Relaxed structures: amorphous SiO2/HfO2 with an oxide layer of 50% Ac and 50% Al

Each slab has the added oxide between SiO2 below and HfO2 above. Learned potentials melted, quenched and relaxed it. DFT then relaxed only its middle, for up to 12 steps.

A slab (Ac4Al4Hf24O108Si24), relaxed in r2SCAN:
164
Lattice="10.5 0 0 0 10.5 0 0 0 29" pbc="T T F"
O 6.786 10.088 5.152
O 4.285 0.281 5.345
O 1.712 0.873 5.28
O 9.535 0.22 5.357
O 4.627 8.132 5.411
O 7.779 2.079 5.711
O 3.583 2.873 5.704
O 4.343 5.45 5.659
O 2.183 6.984 5.726
Si 5.308 9.598 5.762
Si 8.001 0.454 5.89
Si 3.167 1.306 5.913
O 9.868 6.897 6.036
Si 0.483 0.132 6.092
Si 3.774 6.914 6.123
O 8.024 4.979 6.303
O 0.832 9.074 6.365
Si 4.42 4.039 6.487
Si 0.841 7.464 6.514
Si 7.532 3.424 6.635
O 5.934 3.531 6.693
Si 8.569 6.41 6.925
O 7.524 7.674 7.167
O 5.565 9.463 7.359
O 7.997 10.326 7.419
O 0.487 0.898 7.538
O 3.092 1.121 7.518
O 3.866 6.94 7.767
Si 7.041 9.083 7.921
O 8.294 2.97 7.986
O 3.903 4.361 8.001
O 1.005 6.893 8.038
O 9.058 6.115 8.436
Si 1.804 0.98 8.483
Si 3.947 5.738 8.874
Si 10.329 6.83 9.157
O 2.186 10.149 9.323
O 1.666 2.197 9.512
Si 8.513 3.428 9.529
O 5.442 5.774 9.499
O 10.016 8.379 9.521
O 6.793 9.02 9.498
O 10.086 3.707 9.724
O 7.574 4.633 10.059
O 2.984 5.694 10.165
O 8.182 2.074 10.436
O 4.158 8.639 10.466
Si 0.764 2.994 10.575
O 0.116 6.1 10.565
Si 6.448 5.645 10.739
Si 2.806 9.57 10.709
Si 5.826 8.696 10.794
O 4.317 3.51 10.931
Si 10.316 8.914 11.033
O 9.558 10.319 11.071
O 6.442 7.219 11.242
O 1.44 8.866 11.339
Si 3.193 4.541 11.35
Si 9.144 1.281 11.549
O 1.694 3.914 11.482
O 3.25 0.252 11.738
O 0.039 2.069 11.683
Ac 5.713 1.78 11.774
O 6.01 9.822 11.897
Si 10.058 6.351 12.081
O 9.554 7.904 12.063
O 6.346 4.941 12.234
O 8.922 5.252 12.46
O 8.246 1.332 12.858
O 3.407 5.194 12.851
O 0.677 6.276 13.187
Si 7.568 5.014 13.356
O 4.284 2.186 13.599
Hf 2.984 0.637 13.73
Al 2.163 5.868 13.84
O 7.433 3.577 14.085
O 1.116 0.18 14.223
O 7.441 6.303 14.335
Al 8.37 2.119 14.429
O 4.091 9.953 14.817
O 10.052 2.41 14.935
O 2.901 7.024 14.944
Ac 5.375 7.776 14.961
O 1.638 4.87 15.335
O 7.615 0.934 15.459
Ac 4.162 3.712 15.51
O 2.749 1.607 15.617
O 7.835 8.715 15.628
Al 0.163 3.865 15.787
O 9.339 4.924 15.853
Hf 8.848 6.807 15.897
Hf 0.743 0.963 15.965
Al 1.783 6.583 16.259
Si 8.14 10.171 16.293
O 5.527 5.653 16.468
O 0.189 7.24 16.5
Hf 3.998 0.308 16.735
O 9.706 10.392 16.683
O 5.151 1.95 16.87
O 5.137 9.096 16.986
O 0.8 2.825 17.082
O 2.07 10.348 17.411
O 2.588 6.386 17.739
O 8.051 6.683 17.691
O 7.466 10.157 17.83
O 3.221 3.001 18.206
O 6.838 3.485 18.193
Hf 6.378 5.567 18.276
Hf 5.043 2.558 18.8
Hf 5.852 9.235 18.836
O 4.62 0.384 18.875
Hf 1.355 3.123 19.032
O 10.108 4.282 18.991
O 5.284 7.293 19.012
O 9.852 1.654 19.226
O 4.808 4.716 19.281
O 10.404 9.266 19.301
Hf 1.725 10.005 19.331
Ac 9.9 6.664 19.378
Hf 8.783 10.45 19.442
Hf 8.462 3.215 19.464
Hf 3.48 6.314 19.452
O 2.422 8.25 19.914
O 7.52 8.749 19.94
O 1.933 1.396 19.974
O 7.327 1.453 19.967
O 2.022 4.921 19.973
O 7.693 5.073 19.974
O 3.525 3.18 21.606
O 8.776 3.176 21.602
O 3.525 6.679 21.605
O 8.774 6.675 21.603
O 3.525 10.178 21.605
O 8.774 10.175 21.603
O 0.996 3.176 21.801
O 6.247 3.176 21.8
O 0.997 6.678 21.8
O 6.246 6.676 21.798
O 0.997 10.178 21.8
O 6.245 10.176 21.798
Hf 2.109 1.428 22.089
Hf 7.359 1.426 22.085
Hf 2.11 4.929 22.089
Hf 7.36 4.926 22.085
Hf 2.111 8.428 22.088
Hf 7.359 8.427 22.085
Hf 4.774 3.176 23.19
Hf 10.022 3.176 23.189
Hf 4.773 6.675 23.189
Hf 10.022 6.675 23.188
Hf 4.773 10.175 23.19
Hf 10.023 10.175 23.189
O 0.667 1.426 23.613
O 3.475 1.429 23.563
O 5.918 1.426 23.611
O 8.725 1.429 23.56
O 0.666 4.926 23.611
O 3.475 4.933 23.565
O 5.918 4.925 23.611
O 8.725 4.928 23.561
O 0.667 8.427 23.613
O 3.476 8.429 23.564
O 5.919 8.425 23.609
O 8.725 8.427 23.561

A slab (Ac4Al4Hf24O108Si24), relaxed in r2SCAN:
164
Lattice="10.5 0 0 0 10.5 0 0 0 29" pbc="T T F"
O 10.209 9.089 5.297
O 7.659 10.104 5.287
O 9.969 1.146 5.384
O 5.818 1.536 5.402
O 5.078 9.391 5.362
O 4.571 6.675 5.478
O 2.568 8.235 5.497
O 1.618 2.688 5.647
O 4.926 4.071 5.848
Si 9.177 10.267 5.817
Si 6.171 0 5.863
O 2.42 5.132 5.888
O 7.561 3.459 6.036
Si 4.148 8.184 5.951
Si 1.2 8.951 6.011
O 1.77 10.483 6.023
Si 0.911 1.338 6.153
Si 6.017 2.934 6.241
Si 4.015 5.354 6.266
Si 1.333 4.062 6.482
O 10.188 4.301 6.489
Si 8.727 3.839 7.126
O 0.701 8.116 7.315
O 6.209 0.022 7.493
O 9.097 10.41 7.457
O 4.386 8.223 7.574
O 0.667 1.459 7.753
O 5.759 2.565 7.812
O 4.184 5.686 7.875
O 1.819 3.884 8.003
O 8.077 5.046 7.987
O 8.884 2.545 8.099
Si 9.695 1.157 8.343
Si 5.887 1.155 8.603
Si 4.749 7.035 8.634
O 1.593 6.307 8.736
O 6.361 6.863 8.844
Si 0.97 7.788 8.85
Si 1.691 4.843 9.342
Si 7.263 5.548 9.299
O 4.678 0.454 9.46
O 10.046 7.752 9.598
O 1.956 8.842 9.561
O 9.718 0.702 9.84
O 6.806 1.71 9.867
O 6.364 4.378 10.033
O 4.146 7.342 10.065
O 0.649 4.332 10.439
O 8.37 5.89 10.387
Si 6.149 2.944 10.746
O 4.515 2.595 10.819
O 2.572 5.475 10.891
Si 9.31 7.095 10.899
Si 4.262 0.967 10.958
Si 2.002 9.369 11.09
O 2.86 0.219 11.214
Si 9.999 0.514 11.408
Si 3.615 6.722 11.455
O 0.514 9.718 11.556
O 0.019 6.454 11.788
O 8.453 8.031 11.813
O 0.308 1.809 11.917
Si 1.11 5.26 11.899
O 2.688 8.095 11.978
O 8.712 0.358 12.286
O 5.114 0.613 12.326
O 6.648 2.788 12.308
O 4.696 6.123 12.426
O 0.525 4.144 12.936
Si 0.784 2.554 13.232
Si 5.968 1.666 13.322
O 1.927 5.986 13.298
O 2.319 2.228 13.455
Ac 8.487 9.163 13.788
Al 2.12 7.668 13.926
O 0.762 8.76 14.073
O 6.786 0.64 14.265
O 4.941 2.485 14.311
O 3.803 7.798 14.438
O 10.429 2.476 14.638
Ac 4.858 5.721 14.771
Al 3.267 2.27 14.898
Ac 0.337 5.242 15.24
Ac 4.937 9.675 15.183
O 6.664 7.437 15.544
O 3.084 0.673 15.699
O 2.788 3.791 15.716
O 9.866 10.285 15.728
O 1.715 7.251 15.792
O 9.497 7.435 15.774
Al 0.33 8.69 15.783
Al 10.233 1.437 16.003
O 9.075 5.174 17.136
Hf 7.949 7.085 17.079
O 1.003 1.75 17.237
O 8.973 2.022 17.171
O 6.54 5.314 17.325
O 3.834 5.724 17.316
O 6.141 9.677 17.268
O 3.61 9.013 17.38
O 6.465 2.093 17.533
O 0.991 9.072 17.462
O 1.251 5.435 17.556
Hf 2.591 0.321 17.719
O 3.573 2.119 17.732
Hf 2.481 7.312 17.744
O 8.558 8.971 17.718
Hf 7.733 0.319 17.819
Hf 7.758 3.706 17.842
Hf 2.744 3.958 17.762
Hf 5.271 5.703 18.936
Hf 5.162 9.046 18.949
Hf 10.481 1.963 19.018
Hf 5.118 2.077 19.045
Hf 10.364 5.413 19.009
O 9.278 7.056 18.986
Hf 10.182 8.906 19.032
O 4.068 0.259 19.205
O 9.294 0.324 19.193
O 9.275 3.673 19.225
O 4.164 3.973 19.209
O 4.011 7.33 19.218
O 6.564 7.362 19.205
O 1.363 0.372 19.438
O 1.365 3.654 19.379
O 1.274 7.313 19.414
O 6.612 0.314 19.492
O 6.63 3.828 19.485
O 0.203 2.044 21.095
O 5.454 2.046 21.099
O 0.208 5.547 21.097
O 5.457 5.544 21.098
O 0.206 9.048 21.098
O 5.457 9.047 21.099
O 2.732 2.046 21.297
O 7.982 2.045 21.294
O 2.735 5.544 21.295
O 7.985 5.545 21.292
O 2.735 9.046 21.295
O 7.983 9.046 21.301
Hf 1.621 0.294 21.58
Hf 6.871 0.295 21.584
Hf 1.621 3.795 21.581
Hf 6.87 3.795 21.581
Hf 1.623 7.295 21.581
Hf 6.872 7.295 21.583
Hf 4.206 2.045 22.686
Hf 9.458 2.044 22.682
Hf 4.209 5.543 22.685
Hf 9.457 5.544 22.683
Hf 4.208 9.045 22.684
Hf 9.461 9.044 22.686
O 0.256 0.296 23.054
O 3.063 0.295 23.108
O 5.504 0.297 23.057
O 8.315 0.297 23.11
O 0.253 3.795 23.052
O 3.062 3.796 23.11
O 5.504 3.794 23.055
O 8.313 3.795 23.105
O 0.255 7.296 23.053
O 3.064 7.296 23.107
O 5.505 7.293 23.055
O 8.314 7.292 23.109

A slab (Ac4Al4Hf24O108Si24), relaxed in r2SCAN:
164
Lattice="10.5 0 0 0 10.5 0 0 0 30" pbc="T T F"
O 7.376 3.233 5.331
O 6.539 0.26 5.739
Si 7.037 1.801 6.117
O 9.09 5.178 6.232
O 6.461 5.6 6.285
Si 7.638 4.477 6.372
O 8.537 1.467 6.644
O 4.227 7.091 6.745
O 10.352 9.984 6.701
O 6.605 8.215 6.804
O 0.634 2.072 6.925
O 5.668 2.308 6.856
O 10.481 7.232 6.96
Si 6.073 9.755 6.956
Si 5.798 6.813 7.114
O 4.453 9.65 7.093
Si 9.944 0.983 7.231
O 2.06 8.692 7.226
O 3.15 3.108 7.321
O 0.946 4.693 7.333
Si 10.15 5.696 7.357
Si 0.469 8.68 7.477
Si 3.575 8.362 7.563
Si 1.544 3.213 7.662
O 7.687 3.846 7.87
Si 4.573 2.698 7.982
O 6.627 10.364 8.372
O 5.784 6.479 8.722
O 9.738 0.863 8.831
O 9.519 5.755 8.85
O 4.537 1.378 8.938
O 5.279 3.87 8.897
O 0.088 8.867 9.059
O 1.504 2.949 9.25
O 3.736 7.984 9.152
Si 6.876 3.673 9.255
Si 5.978 0.838 9.503
O 6.97 2.107 9.734
Si 4.846 7.081 9.924
Si 10.277 10.267 9.86
O 7.604 4.634 10.318
Si 9.211 4.975 10.289
Si 0.797 2.571 10.646
O 9.953 3.534 10.551
O 0.763 0.806 10.69
O 5.741 8.119 10.775
O 9.133 9.744 10.827
O 5.644 0.17 10.937
O 4.148 6.031 10.95
O 9.518 5.993 11.506
Si 5.917 9.327 11.794
O 1.632 2.728 11.974
Si 8.938 9.55 12.388
O 1.817 8.856 12.504
O 7.353 9.339 12.482
Si 4.373 5.895 12.585
O 5.88 6.381 12.799
Ac 2.24 0.65 12.933
Si 9.715 6.562 13.016
O 9.47 8.182 13.079
O 4.31 4.357 13.177
O 5.049 9.358 13.187
O 9.599 0.192 13.284
O 3.311 6.816 13.423
O 0.76 6.457 13.464
Si 1.9 7.662 13.577
O 8.629 5.957 14.052
Al 6.885 6.201 14.163
O 5.214 2.123 14.411
Si 5.036 3.74 14.515
Si 5.929 9.201 14.616
O 6.492 4.519 14.73
O 7.082 10.358 14.936
O 1.109 0.996 15.034
O 6.486 7.748 14.983
O 1.692 8.387 15.06
Ac 9.659 9.917 15.445
Al 5.827 1.003 15.611
O 4.817 9.936 15.641
O 4.194 4.027 15.853
O 1.132 3.4 16.413
Si 1.187 1.782 16.473
Ac 8.076 4.062 16.717
O 6.483 1.728 17.022
Ac 2.971 9.003 17.011
O 10.202 1.236 17.073
Al 1.214 4.985 17.134
Al 4.413 5.146 17.12
O 10.077 5.684 17.146
O 2.776 5.972 17.147
O 2.522 1.112 17.157
O 6.114 5.677 17.22
O 8.233 2.459 18.814
O 4.516 7.526 18.813
O 8.107 7.563 18.809
O 4.452 10.227 18.791
O 4.382 4.924 18.912
O 8.101 5.068 18.94
O 1.149 7.518 18.867
O 1.168 10.186 18.896
O 8.146 10.383 18.87
Hf 6.425 1.252 19.046
O 4.602 2.256 19.008
O 1.224 4.947 18.951
O 1.105 2.272 19.064
Hf 6.397 6.421 19.147
Hf 9.826 6.405 19.14
Hf 9.876 1.158 19.214
Hf 2.869 1.193 19.267
Hf 2.827 6.37 19.374
Hf 4.616 9.039 20.429
Hf 8.088 9.037 20.384
Hf 1.105 3.68 20.536
Hf 4.624 3.675 20.498
Hf 8.15 3.749 20.492
Hf 1.084 8.974 20.472
O 6.442 2.639 20.604
O 6.343 7.926 20.586
O 9.827 7.902 20.605
O 2.866 7.908 20.721
O 2.87 2.64 20.784
O 9.826 2.606 20.759
O 6.302 5.191 20.832
O 9.884 5.184 20.844
O 6.316 10.446 20.795
O 2.869 10.431 20.916
O 9.874 10.413 20.88
O 2.843 5.158 20.976
O 1.106 4.042 22.58
O 4.6 4.042 22.579
O 8.103 4.047 22.574
O 1.1 9.293 22.577
O 4.609 9.294 22.575
O 8.099 9.295 22.577
O 1.102 1.318 22.777
O 4.605 1.318 22.77
O 8.103 1.323 22.761
O 1.105 6.567 22.772
O 4.603 6.569 22.768
O 8.102 6.57 22.77
Hf 2.852 0.205 23.06
Hf 6.355 0.202 23.059
Hf 9.85 0.205 23.06
Hf 2.854 5.453 23.064
Hf 6.352 5.454 23.059
Hf 9.852 5.456 23.06
Hf 1.103 2.791 24.164
Hf 4.605 2.787 24.161
Hf 8.103 2.789 24.156
Hf 1.103 8.039 24.16
Hf 4.604 8.039 24.159
Hf 8.102 8.039 24.161
O 2.852 4.081 24.538
O 6.351 4.08 24.53
O 9.851 4.082 24.531
O 2.853 9.332 24.529
O 6.352 9.331 24.535
O 9.848 9.332 24.532
O 2.854 1.64 24.587
O 6.357 1.638 24.584
O 9.848 1.641 24.587
O 2.855 6.891 24.587
O 6.351 6.888 24.587
O 9.853 6.891 24.586

A slab (Ac4Al4Hf24O108Si24), relaxed in r2SCAN:
164
Lattice="10.5 0 0 0 10.5 0 0 0 29" pbc="T T F"
O 6.931 1.698 5.085
O 6.355 4.455 5.314
O 7.755 9.486 5.309
O 8.863 3.273 5.434
O 6.727 7.056 5.584
Si 7.271 3.165 5.729
O 9.401 7.14 5.672
Si 6.895 0.259 5.886
O 0.881 2.665 5.922
O 5.298 10.439 5.889
O 4.234 6.1 5.999
Si 8.002 7.991 5.971
Si 5.842 5.8 6.13
O 1.516 6.285 6.138
O 3.029 1.208 6.507
O 3.01 3.944 6.529
Si 10.006 3.238 6.571
Si 2.876 5.554 6.723
Si 10.464 6.344 6.678
Si 2.219 2.569 6.841
O 10.113 4.796 7.017
Si 4.367 0.51 7.092
O 7.133 3.147 7.342
O 7.339 0.576 7.445
O 8.03 8.326 7.555
O 6.109 5.636 7.717
O 9.803 2.257 7.89
O 5.075 1.674 7.995
O 10.271 7.116 8.102
O 4.183 9.731 8.054
Si 6.678 1.872 8.212
O 2.779 5.827 8.322
O 1.797 2.549 8.421
Si 8.895 7.682 8.76
Si 0.372 2.143 9.133
Si 6.377 6.47 9.082
O 5.633 7.924 9.199
O 7.969 6.474 9.283
Si 4.306 8.85 9.415
O 7.135 2.302 9.686
O 3.051 7.884 9.702
Si 2.558 6.361 9.817
O 0.388 0.662 9.852
O 9.338 8.524 10.017
O 0.098 3.206 10.266
O 5.925 5.644 10.364
O 1.092 6.412 10.521
O 3.406 5.346 10.806
O 4.245 9.743 10.785
Al 10.466 7.723 11.064
Si 7.212 2.789 11.23
Si 0.594 0.128 11.387
O 5.532 3.444 11.427
Si 4.903 5.093 11.426
O 0.806 9.071 11.674
O 2.106 0.668 11.826
O 7.182 1.33 11.957
O 8.263 3.717 11.957
Ac 0.49 4.365 12.096
Si 3.511 10.36 12.103
O 9.793 0.648 12.308
O 9.647 6.746 12.288
Al 4.516 2.599 12.588
O 4.597 0.903 12.677
O 2.937 3.312 12.696
Si 8.238 0.473 12.836
O 4.985 5.575 12.927
O 7.715 9.454 12.969
O 3.299 9.388 13.433
Si 9.003 6.565 13.737
O 7.425 6.859 14.091
O 0.807 2.762 14.209
O 5.006 3.011 14.216
O 9.528 5.191 14.302
O 8.023 1.05 14.366
Al 7.682 8.592 14.443
Hf 2.673 3.023 14.64
O 9.467 8.024 14.611
O 2.273 5.069 14.943
Si 2.77 9.899 14.891
O 3.026 0.997 15.088
Ac 9.224 2.967 15.137
O 1.223 9.442 15.065
Ac 5.418 5.253 15.16
Ac 5.704 1.095 15.465
Si 0.171 8.393 15.693
O 6.96 9.182 15.907
O 0.858 6.981 15.995
O 3.691 9.271 16.105
O 6.961 3.348 16.198
Si 1.436 5.502 16.238
O 3.815 3.61 16.376
O 0.248 4.439 16.66
O 9.969 9.05 16.973
O 2.313 5.525 17.642
O 5.014 7.131 17.723
O 9.132 2.249 17.838
O 8.338 7.129 17.814
Hf 7.354 8.893 17.861
O 5.176 2.076 17.982
Hf 3.737 8.704 18.032
O 7.241 0.623 18.127
Hf 7.1 3.104 18.14
O 1.839 2.714 18.278
Hf 3.724 3.654 18.319
O 1.78 8.181 18.305
Hf 10.469 3.649 18.492
O 5.701 4.548 18.571
Al 0.071 8.9 18.643
O 5.592 9.399 18.812
O 8.469 4.473 18.869
O 3.395 0.006 18.988
O 0.425 0.046 19.117
O 8.771 9.419 19.223
Hf 5.366 0.807 19.491
Hf 8.922 0.887 19.454
Hf 5.237 6.272 19.53
Hf 8.855 6.331 19.511
Hf 1.914 6.448 19.486
Hf 1.929 1.223 19.614
O 0.272 5.245 19.596
O 3.499 5.117 19.773
O 0.024 7.648 19.98
O 3.659 7.634 20.009
O 7.114 2.084 20.06
O 0.022 2.304 20.099
O 3.732 2.279 20.075
O 7.035 7.191 20.057
O 1.852 1.064 21.699
O 5.354 1.065 21.698
O 8.85 1.059 21.696
O 1.846 6.313 21.697
O 5.353 6.315 21.694
O 8.855 6.308 21.695
O 1.853 3.59 21.887
O 5.352 3.591 21.885
O 8.852 3.584 21.891
O 1.852 8.839 21.888
O 5.351 8.841 21.886
O 8.853 8.836 21.888
Hf 0.102 2.471 22.18
Hf 3.602 2.474 22.18
Hf 7.101 2.471 22.181
Hf 0.101 7.719 22.181
Hf 3.6 7.725 22.177
Hf 7.101 7.723 22.175
Hf 1.851 5.057 23.279
Hf 5.352 5.058 23.276
Hf 8.852 5.056 23.279
Hf 1.852 10.306 23.28
Hf 5.353 10.307 23.279
Hf 8.852 10.305 23.279
O 3.6 6.349 23.647
O 7.101 6.35 23.647
O 0.1 1.096 23.651
O 3.602 1.099 23.651
O 7.102 1.098 23.655
O 0.103 3.906 23.706
O 3.602 3.908 23.705
O 7.099 3.909 23.706
O 0.099 6.347 23.656
O 0.102 9.155 23.707
O 3.603 9.157 23.707
O 7.101 9.157 23.702

A slab (Ac4Al4Hf24O108Si24), relaxed in r2SCAN:
164
Lattice="10.5 0 0 0 10.5 0 0 0 29" pbc="T T F"
O 0.493 5.216 5.109
O 2.573 7.153 5.297
O 10.473 7.84 5.552
O 10.097 2.412 5.712
Si 1.056 6.641 5.734
O 5.292 7.533 5.816
O 3.752 9.564 5.849
O 7.954 8.522 5.962
Si 0.107 3.94 6.101
Si 3.743 7.962 6.149
O 7.368 5.939 6.176
O 5.491 1.182 6.315
Si 6.806 7.455 6.432
O 10.063 10.273 6.439
Si 9.496 8.738 6.504
O 2.925 1.389 6.588
Si 4.159 0.345 6.741
O 8.011 1.134 6.849
Si 9.605 1.288 6.821
O 1.523 3.655 6.805
O 6.892 3.44 6.969
O 9.396 4.462 7.038
Si 6.64 1.864 7.246
Si 7.82 4.749 7.202
O 1.114 6.364 7.326
Si 2.595 2.684 7.478
O 3.295 7.754 7.713
O 3.906 3.559 7.797
O 6.683 7.696 8.044
O 9.544 8.254 8.065
O 10.08 1.79 8.315
O 5.128 5.672 8.265
O 4.412 10.347 8.277
Si 2.109 6.927 8.458
O 7.615 5.301 8.72
O 6.284 1.548 8.812
O 2.072 2.208 8.914
Si 4.027 4.717 8.918
Si 6.416 6.373 8.928
O 2.692 5.603 9.136
Si 5.383 0.409 9.523
Si 0.627 1.925 9.498
O 1.182 7.716 9.524
Si 10.053 7.885 9.546
O 6.231 9.615 10.092
O 0.77 0.566 10.335
O 9.274 6.693 10.332
O 0.185 3.144 10.437
O 6.049 6.923 10.391
O 4.21 4.302 10.533
O 9.627 9.121 10.451
O 4.834 1.244 10.774
Si 6.266 8.364 11.119
Si 10.054 10.429 11.212
O 8.863 0.881 11.564
Si 8.693 6.829 11.881
Si 0.568 3.363 11.979
Si 3.478 4.396 12.035
O 1.788 4.465 11.993
O 7.634 8.117 11.976
Al 5.379 2.048 12.239
O 7.782 5.488 12.202
O 5.05 8.592 12.171
O 3.048 10.382 12.434
O 1.294 2.04 12.629
O 0.373 10.046 12.621
O 6.934 2.983 12.69
O 9.646 3.643 12.704
O 3.957 3.004 12.786
Si 1.644 0.484 12.942
O 9.876 6.941 12.926
Si 8.082 4.136 13.036
O 3.781 5.627 13.046
Si 4.475 9.816 13.054
O 5.56 0.524 13.199
Ac 8.333 0.937 13.881
Ac 1.3 6.414 14.158
O 4.046 9.105 14.478
O 1.81 0.591 14.572
O 8.18 4.374 14.647
O 1.245 4.063 14.733
Hf 2.616 2.703 15.044
Ac 4.938 5.905 15.254
O 9.927 2.154 15.414
O 9.395 9.889 15.518
Al 3.103 10.171 15.5
O 4.305 3.623 15.568
O 4.034 1.096 15.704
O 6.93 1.431 15.743
Hf 9.746 4.097 16.06
O 0.139 5.886 16.208
O 2.845 6.242 16.245
Hf 0.164 0.617 16.453
Hf 5.445 2.135 16.648
O 1.996 9.516 16.616
O 1.834 2.193 16.771
O 6.537 6.866 17.027
Ac 7.493 9.587 17.182
O 8.439 4.278 17.62
O 9.06 0.82 17.68
Hf 1.63 5.893 17.823
O 5.621 0.532 17.89
O 5.646 3.915 17.883
O 0.446 3.97 17.92
O 0.459 7.611 18.129
Hf 6.941 5.478 18.321
O 0.899 0.457 18.421
Al 1.823 2.741 18.525
Hf 1.793 9.091 18.59
O 2.769 4.389 18.727
O 3.045 7.323 18.888
O 3.422 2.025 19.051
O 8.632 9.222 19.265
Hf 9.714 0.667 19.578
Hf 4.506 3.885 19.61
Hf 9.65 4.029 19.556
O 8.433 5.945 19.595
Hf 4.716 0.587 19.658
Hf 9.7 7.544 19.714
O 8.67 2.361 19.831
O 3.261 9.643 19.81
O 5.619 5.641 19.936
O 0.708 2.476 20.005
O 0.501 5.793 20.046
Al 4.211 8.083 20.008
O 5.667 9.156 20.056
O 5.702 2.313 20.177
O 0.514 9.202 20.193
O 4.582 0.56 21.747
O 9.833 0.557 21.743
O 4.582 4.064 21.75
O 9.834 4.059 21.739
O 9.831 7.558 21.74
O 4.582 7.56 21.75
O 1.862 0.557 21.947
O 7.112 0.556 21.933
O 1.863 4.056 21.944
O 7.112 4.057 21.935
O 1.863 7.559 21.945
O 7.109 7.555 21.941
Hf 0.749 2.306 22.229
Hf 5.997 2.306 22.225
Hf 0.75 5.807 22.225
Hf 5.995 5.804 22.233
Hf 0.749 9.306 22.228
Hf 5.997 9.307 22.227
Hf 3.336 0.557 23.335
Hf 8.583 0.554 23.325
Hf 3.335 4.056 23.336
Hf 8.585 4.054 23.324
Hf 3.335 7.557 23.337
Hf 8.586 7.553 23.326
O 4.632 2.31 23.701
O 7.439 2.304 23.748
O 9.88 2.309 23.699
O 4.632 5.808 23.711
O 9.881 5.804 23.696
O 4.634 9.309 23.706
O 7.441 9.308 23.749
O 9.882 9.303 23.699
O 2.19 2.307 23.761
O 2.189 5.807 23.756
O 7.44 5.802 23.754
O 2.191 9.307 23.76

A slab (Ac4Al4Hf24O108Si24), relaxed in r2SCAN:
164
Lattice="10.5 0 0 0 10.5 0 0 0 29" pbc="T T F"
O 1.396 0.926 5.103
O 4.021 1.155 5.144
O 2.792 8.955 5.149
O 6.609 2.054 5.298
O 0.823 3.657 5.408
Si 2.76 0.124 5.563
O 9.337 1.757 5.55
O 4.261 6.503 5.6
O 4.731 3.863 5.673
Si 0.438 2.083 5.793
Si 5.057 2.26 5.831
O 1.676 6.366 5.997
Si 2.963 7.455 5.98
O 9.622 5.495 6.209
Si 7.914 2.068 6.303
Si 0.707 5.04 6.347
Si 5.08 5.308 6.398
O 6.716 5.609 6.411
O 8.079 3.522 7.007
Si 8.201 5.135 6.98
O 2.84 0.066 7.182
O 0.707 1.94 7.375
O 5.08 1.998 7.444
O 7.493 1.018 7.494
O 3.342 8.028 7.457
O 5.368 9.921 7.757
O 1.086 4.467 7.859
O 4.499 5.243 7.927
Si 3.788 9.513 7.95
Si 6.01 0.874 8.173
O 8.447 5.785 8.437
Si 0.792 3.009 8.578
O 9.943 2.722 9.479
Si 4.626 5.735 9.479
O 3.453 9.515 9.534
O 1.976 2.709 9.614
O 6.086 6.485 9.557
O 6.011 1.283 9.722
Si 7.68 6.395 9.722
O 3.47 6.839 9.909
O 8.251 7.893 9.943
O 4.58 4.509 10.48
O 0.087 0.191 10.573
Si 3.169 8.285 10.562
Si 9.977 1.701 10.729
Si 6.861 1.031 11.066
O 8.086 5.624 11.099
O 1.613 8.492 11.076
O 7.22 9.975 11.073
O 8.385 1.678 11.154
Si 8.024 8.631 11.356
Ac 3.345 2.9 11.485
O 4.257 8.519 11.749
Si 0.472 9.512 11.66
O 9.503 8.845 12.022
O 0.253 2.195 12.078
O 6.096 1.587 12.333
O 6.929 7.816 12.27
O 1.668 4.355 12.572
O 9.322 4.102 12.658
Si 8.241 5.313 12.662
Si 5.356 7.893 12.753
Si 0.367 3.587 12.973
O 1.063 10.127 13.035
O 4.868 6.367 13.059
O 6.864 4.649 13.267
Ac 8.114 2.057 13.786
O 8.816 6.334 13.762
O 4.274 4.036 14.045
Si 5.456 5.15 13.982
O 5.283 8.733 14.098
O 2.867 1.255 14.162
Si 1.797 0.021 14.451
O 0.182 3.148 14.515
O 6.193 2.7 15.035
O 2.4 9.209 15.163
Hf 4.107 2.396 15.326
O 7.366 0.01 15.418
O 5.686 5.835 15.447
Si 9.277 6.327 15.354
O 0.268 6.899 15.445
Al 5.801 9.68 15.398
O 0.669 0.653 15.473
Ac 2.577 6.996 15.726
Al 0.792 2.353 15.935
O 4.936 0.588 15.963
O 8.23 7.409 16.046
O 8.941 4.921 16.1
O 8.672 2.052 16.225
O 2.408 3.104 16.331
Al 6.61 6.89 16.503
Hf 6.677 1.68 16.652
O 5.824 8.494 16.763
Ac 9.192 9.589 17.13
Al 8.999 3.535 17.154
O 4.868 2.745 17.295
O 0.189 3.032 17.518
O 0.874 5.625 18.002
O 6.667 5.936 17.998
O 3.204 7.782 17.985
O 7.422 3.239 18.053
O 0.612 0.281 18.242
Hf 2.002 4.059 18.184
O 3.78 5.114 18.183
O 7.115 0.453 18.267
Hf 5.615 4.187 18.504
O 0.253 8.212 18.484
O 3.857 10.398 18.493
Hf 5.718 9.381 18.686
Hf 2.001 9.299 18.795
O 7.616 8.436 18.871
O 2.206 2.558 19.506
Hf 0.436 6.624 19.685
Hf 3.668 6.649 19.708
Hf 0.279 1.476 19.792
O 9.23 2.739 19.801
Hf 7.211 6.769 19.8
Hf 3.905 1.376 19.855
Hf 7.553 1.678 19.889
O 5.553 2.655 19.87
O 5.319 7.869 19.884
O 9.049 5.929 20.114
O 2.068 5.295 20.226
O 2.099 7.891 20.249
O 5.62 0.141 20.34
O 9.078 0.262 20.268
O 5.56 5.363 20.251
O 2.087 0.16 20.354
O 0.323 1.333 21.925
O 3.833 1.333 21.928
O 7.322 1.334 21.928
O 0.327 6.584 21.925
O 3.831 6.582 21.927
O 7.325 6.584 21.927
O 0.327 4.053 22.115
O 3.829 4.052 22.117
O 7.331 4.053 22.119
O 0.323 9.304 22.129
O 3.827 9.304 22.126
O 7.321 9.303 22.127
Hf 2.079 5.167 22.403
Hf 5.58 5.17 22.403
Hf 9.079 5.168 22.405
Hf 2.075 10.415 22.41
Hf 5.575 10.42 22.415
Hf 9.072 10.416 22.412
Hf 0.325 2.58 23.509
Hf 3.827 2.581 23.51
Hf 7.327 2.582 23.512
Hf 0.324 7.827 23.515
Hf 3.825 7.828 23.515
Hf 7.322 7.828 23.516
O 2.075 1.281 23.882
O 5.576 1.285 23.891
O 9.072 1.282 23.884
O 2.076 3.723 23.928
O 5.578 3.728 23.93
O 9.08 3.726 23.934
O 2.075 6.528 23.881
O 5.576 6.53 23.885
O 9.075 6.53 23.883
O 2.075 8.971 23.938
O 5.572 8.975 23.944
O 9.071 8.972 23.939
